Relaxed structures from a DFT study of MeCp adsorbed on Rh(111)

They can include metastable forms and reference structures, such as a clean host or a free molecule. Learned potentials proposed many of the starting structures, and made any amorphous part.

A slab (C6H7Rh64), relaxed in rev-vdW-DF2 with the first 32 atoms held:
77
Lattice="10.7803 0 0 -5.3901 9.336 0 0 0 25" pbc="T T F"
Rh 0 1.556 6
Rh 2.695 1.556 6
Rh 5.39 1.556 6
Rh 8.085 1.556 6
Rh -1.347 3.89 6
Rh 1.347 3.89 6
Rh 4.043 3.89 6
Rh 6.738 3.89 6
Rh -2.695 6.224 6
Rh 0 6.224 6
Rh 2.695 6.224 6
Rh 5.39 6.224 6
Rh -4.043 8.558 6
Rh -1.348 8.558 6
Rh 1.348 8.558 6
Rh 4.043 8.558 6
Rh 1.347 0.778 8.2
Rh 4.043 0.778 8.2
Rh 6.738 0.778 8.2
Rh 9.433 0.778 8.2
Rh 0 3.112 8.2
Rh 2.695 3.112 8.2
Rh 5.39 3.112 8.2
Rh 8.085 3.112 8.2
Rh -1.347 5.446 8.2
Rh 1.347 5.446 8.2
Rh 4.043 5.446 8.2
Rh 6.738 5.446 8.2
Rh -2.695 7.78 8.2
Rh 0 7.78 8.2
Rh 2.695 7.78 8.2
Rh 5.39 7.78 8.2
Rh 0 0.021 10.383
Rh 2.685 0.022 10.382
Rh 5.38 0.005 10.36
Rh 8.085 0.005 10.36
Rh -1.335 2.33 10.38
Rh 1.342 2.336 10.383
Rh 4.021 2.329 10.382
Rh 6.732 2.337 10.364
Rh -2.687 4.664 10.363
Rh 0.008 4.658 10.375
Rh 2.679 4.659 10.376
Rh 5.373 4.665 10.364
Rh -4.048 7.018 10.366
Rh -1.353 7.008 10.365
Rh 1.342 7.001 10.361
Rh 4.036 7.008 10.363
Rh 5.399 1.55 12.527
Rh 8.057 1.552 12.526
Rh -1.395 3.912 12.52
Rh 4.066 3.908 12.518
Rh 6.728 3.897 12.528
Rh -2.705 6.227 12.527
Rh -0.012 6.241 12.526
Rh 2.688 6.238 12.525
Rh 5.383 6.226 12.528
Rh -4.05 8.528 12.515
Rh -1.339 8.551 12.526
Rh 1.34 8.56 12.526
Rh 4.019 8.55 12.524
Rh 1.336 3.916 12.607
Rh -0.031 1.558 12.689
Rh 2.707 1.557 12.689
C 0.595 1.12 14.721
C 2.073 1.128 14.72
C 0.147 2.486 14.68
C 2.504 2.5 14.678
C 1.321 3.398 14.661
H 0.016 0.291 15.13
H 2.66 0.308 15.135
H -0.822 2.819 15.06
H 3.469 2.844 15.058
H 0.424 5.244 15.364
H 2.203 5.248 15.374
C 1.314 4.623 15.548
H 1.308 4.319 16.612

A slab (C6H7Rh64), relaxed in rev-vdW-DF2 with the first 32 atoms held:
77
Lattice="10.7803 0 0 -5.3901 9.336 0 0 0 25" pbc="T T F"
Rh 0 1.556 6
Rh 2.695 1.556 6
Rh 5.39 1.556 6
Rh 8.085 1.556 6
Rh -1.347 3.89 6
Rh 1.347 3.89 6
Rh 4.043 3.89 6
Rh 6.738 3.89 6
Rh -2.695 6.224 6
Rh 0 6.224 6
Rh 2.695 6.224 6
Rh 5.39 6.224 6
Rh -4.043 8.558 6
Rh -1.348 8.558 6
Rh 1.348 8.558 6
Rh 4.043 8.558 6
Rh 1.347 0.778 8.2
Rh 4.043 0.778 8.2
Rh 6.738 0.778 8.2
Rh 9.433 0.778 8.2
Rh 0 3.112 8.2
Rh 2.695 3.112 8.2
Rh 5.39 3.112 8.2
Rh 8.085 3.112 8.2
Rh -1.347 5.446 8.2
Rh 1.347 5.446 8.2
Rh 4.043 5.446 8.2
Rh 6.738 5.446 8.2
Rh -2.695 7.78 8.2
Rh 0 7.78 8.2
Rh 2.695 7.78 8.2
Rh 5.39 7.78 8.2
Rh 2.689 0.002 10.365
Rh 5.403 0 10.375
Rh 8.08 0.004 10.387
Rh 1.329 2.331 10.367
Rh 4.049 2.33 10.36
Rh 6.753 2.322 10.384
Rh 9.416 2.324 10.381
Rh -0.008 4.671 10.364
Rh 2.689 4.684 10.362
Rh 5.386 4.67 10.363
Rh 8.081 4.666 10.359
Rh -1.348 7.008 10.361
Rh 1.348 7.018 10.375
Rh 4.036 7.022 10.38
Rh 6.728 7.008 10.359
Rh 5.367 9.334 10.379
Rh 0.018 1.578 12.515
Rh 2.683 1.564 12.526
Rh 5.345 1.582 12.516
Rh -1.357 3.913 12.524
Rh 1.341 3.896 12.527
Rh 4.03 3.896 12.523
Rh 6.729 3.917 12.524
Rh -2.7 6.23 12.526
Rh -0.016 6.224 12.529
Rh 2.69 6.195 12.516
Rh 5.399 6.217 12.525
Rh -4.03 8.553 12.523
Rh -1.369 8.558 12.528
Rh 1.318 8.56 12.611
Rh 8.064 1.579 12.724
Rh 4.051 8.545 12.68
C 1.836 8.865 14.643
C 8.856 1.244 14.739
C 3.176 8.246 14.679
C 4.171 9.284 14.715
C 7.436 0.997 14.754
H 5.413 1.737 15.036
H 3.34 7.228 15.039
H 9.315 2.148 15.146
H 5.18 9.163 15.112
H 1.01 8.402 15.197
C 6.431 1.869 15.449
H 6.691 2.934 15.377
H 6.384 1.588 16.518

A slab (C6H7Rh64), relaxed in rev-vdW-DF2 with the first 32 atoms held:
77
Lattice="10.7803 0 0 -5.3901 9.336 0 0 0 25" pbc="T T F"
Rh 0 1.556 6
Rh 2.695 1.556 6
Rh 5.39 1.556 6
Rh 8.085 1.556 6
Rh -1.347 3.89 6
Rh 1.347 3.89 6
Rh 4.043 3.89 6
Rh 6.738 3.89 6
Rh -2.695 6.224 6
Rh 0 6.224 6
Rh 2.695 6.224 6
Rh 5.39 6.224 6
Rh -4.043 8.558 6
Rh -1.348 8.558 6
Rh 1.348 8.558 6
Rh 4.043 8.558 6
Rh 1.347 0.778 8.2
Rh 4.043 0.778 8.2
Rh 6.738 0.778 8.2
Rh 9.433 0.778 8.2
Rh 0 3.112 8.2
Rh 2.695 3.112 8.2
Rh 5.39 3.112 8.2
Rh 8.085 3.112 8.2
Rh -1.347 5.446 8.2
Rh 1.347 5.446 8.2
Rh 4.043 5.446 8.2
Rh 6.738 5.446 8.2
Rh -2.695 7.78 8.2
Rh 0 7.78 8.2
Rh 2.695 7.78 8.2
Rh 5.39 7.78 8.2
Rh 2.691 0.003 10.364
Rh 8.08 0.003 10.383
Rh 1.331 2.331 10.364
Rh 4.051 2.329 10.364
Rh 6.749 2.323 10.383
Rh 9.416 2.326 10.382
Rh -0.007 4.672 10.362
Rh 2.69 4.684 10.364
Rh 5.386 4.67 10.364
Rh 8.079 4.666 10.361
Rh -1.349 7.009 10.361
Rh 1.346 7.022 10.383
Rh 4.034 7.021 10.373
Rh 6.729 7.007 10.361
Rh 0.015 9.333 10.382
Rh 5.37 9.335 10.373
Rh 0.021 1.581 12.519
Rh 2.683 1.563 12.527
Rh 5.345 1.582 12.517
Rh -1.356 3.914 12.526
Rh 1.343 3.893 12.528
Rh 4.031 3.897 12.527
Rh 6.725 3.917 12.526
Rh -2.704 6.229 12.525
Rh -0.024 6.221 12.526
Rh 2.684 6.194 12.519
Rh 5.389 6.222 12.526
Rh -4.041 8.56 12.526
Rh -1.377 8.556 12.526
Rh 4.055 8.55 12.604
Rh 8.081 1.581 12.688
Rh 1.325 8.552 12.692
C 8.821 0.938 14.677
C 7.418 1.251 14.722
C 2.241 8.24 14.68
C 3.616 8.801 14.661
C 1.281 9.311 14.724
H 9.603 1.602 15.053
H 7.005 2.17 15.14
H 2.045 7.234 15.06
H 0.277 9.224 15.141
H 4.767 7.099 15.355
H 5.664 8.636 15.358
C 4.678 8.181 15.54
H 4.42 8.33 16.606

A slab (C6H7Rh64), relaxed in rev-vdW-DF2 with the first 32 atoms held:
77
Lattice="10.7803 0 0 -5.3901 9.336 0 0 0 25" pbc="T T F"
Rh 0 1.556 6
Rh 2.695 1.556 6
Rh 5.39 1.556 6
Rh 8.085 1.556 6
Rh -1.347 3.89 6
Rh 1.347 3.89 6
Rh 4.043 3.89 6
Rh 6.738 3.89 6
Rh -2.695 6.224 6
Rh 0 6.224 6
Rh 2.695 6.224 6
Rh 5.39 6.224 6
Rh -4.043 8.558 6
Rh -1.348 8.558 6
Rh 1.348 8.558 6
Rh 4.043 8.558 6
Rh 1.347 0.778 8.2
Rh 4.043 0.778 8.2
Rh 6.738 0.778 8.2
Rh 9.433 0.778 8.2
Rh 0 3.112 8.2
Rh 2.695 3.112 8.2
Rh 5.39 3.112 8.2
Rh 8.085 3.112 8.2
Rh -1.347 5.446 8.2
Rh 1.347 5.446 8.2
Rh 4.043 5.446 8.2
Rh 6.738 5.446 8.2
Rh -2.695 7.78 8.2
Rh 0 7.78 8.2
Rh 2.695 7.78 8.2
Rh 5.39 7.78 8.2
Rh 1.341 2.35 10.363
Rh 4.039 2.336 10.364
Rh 6.731 2.332 10.36
Rh 9.426 2.339 10.362
Rh -2.696 4.674 10.36
Rh -0.002 4.689 10.386
Rh 2.685 4.685 10.37
Rh 5.381 4.673 10.361
Rh -1.333 6.999 10.38
Rh 1.342 7.005 10.384
Rh 4.023 7.003 10.37
Rh 6.733 7.004 10.365
Rh -2.687 9.331 10.363
Rh 0.013 9.323 10.383
Rh 2.676 9.327 10.385
Rh 5.373 9.333 10.365
Rh -0.006 1.559 12.527
Rh 2.682 1.561 12.525
Rh 5.378 1.581 12.522
Rh 8.076 1.579 12.526
Rh -1.373 3.886 12.527
Rh 1.337 3.86 12.518
Rh 4.041 3.888 12.526
Rh 6.728 3.896 12.525
Rh -2.723 6.221 12.526
Rh 5.393 6.225 12.527
Rh -4.056 8.566 12.528
Rh -1.395 8.581 12.512
Rh 4.061 8.582 12.521
Rh 2.708 6.215 12.59
Rh -0.024 6.224 12.7
Rh 1.338 8.583 12.719
C 2.247 6.462 14.63
C 0.879 5.906 14.688
C -0.062 6.992 14.737
C 2.093 7.928 14.701
C 0.694 8.27 14.781
H 0.673 4.899 15.056
H 2.888 8.578 15.073
H 4.529 0.385 15.206
H 3.068 5.968 15.159
H -1.068 6.913 15.157
H 6.189 1.008 15.392
C 5.549 0.125 15.53
H 0.12 9.228 16.61
